Relaxed point defects in Te4SeCd5 (I-4)

Each is one defect in a periodic cell, named by the atoms that it adds and removes. Nearby atoms may have rearranged, and its site needn't be the most stable one. Unless it was free, the lattice is the bulk crystal's, which may come from another functional.

One Cd vacancy (Cd29Se6Te24), relaxed in r2SCAN+rVV10:
59
Lattice="0 -10.1655 0 10.1655 0 0 0 0 19.3005" pbc="T T T"
Te 4.071 -8.077 0.023
Te 6.095 -2.088 0.023
Se 0 0 0.023
Te 8.334 -5.972 0.204
Te 1.832 -4.193 0.204
Cd 1.907 -9.101 1.589
Cd 6.147 -6.99 1.628
Cd 4.018 -3.176 1.628
Cd 8.259 -1.064 1.589
Te 0.89 -6.914 3.013
Te 9.276 -3.251 3.013
Te 7.171 -9.153 3.194
Se 5.083 -5.083 3.194
Te 2.995 -1.012 3.194
Cd 3.034 -6.083 4.595
Cd 7.131 -4.082 4.595
Cd 9.297 -8.166 4.804
Cd 0.868 -2 4.804
Cd 5.083 0 4.787
Te 4.028 -8.08 6.377
Te 8.096 -6.108 6.377
Te 2.069 -4.058 6.377
Te 6.137 -2.085 6.377
Se 0 0 6.367
Cd 1.95 -9.215 7.909
Cd 8.216 -0.95 7.909
Cd 0 -5.083 7.987
Cd 6.041 -7.026 8.074
Cd 4.124 -3.14 8.074
Te 7.14 -9.131 9.627
Te 1.019 -7.156 9.63
Se 5.083 -5.083 9.64
Te 9.147 -3.01 9.63
Te 3.025 -1.035 9.627
Cd 3.122 -6.058 11.166
Cd 7.044 -4.108 11.166
Cd 5.083 0 11.259
Cd 9.19 -8.205 11.351
Cd 0.975 -1.961 11.351
Te 4.048 -8.108 12.891
Te 8.093 -6.102 12.887
Te 2.073 -4.064 12.887
Te 6.118 -2.057 12.891
Se 0 0 12.878
Cd 1.943 -9.207 14.443
Cd 8.223 -0.959 14.443
Cd 0 -5.083 14.531
Cd 6.033 -7.032 14.609
Cd 4.132 -3.133 14.609
Te 7.168 -9.111 16.141
Te 1.025 -7.152 16.14
Te 9.141 -3.013 16.14
Te 2.997 -1.054 16.141
Se 5.083 -5.083 16.151
Cd 3.083 -5.951 17.713
Cd 7.082 -4.215 17.713
Cd 5.083 0 17.731
Cd 9.165 -8.117 17.923
Cd 1.001 -2.049 17.923
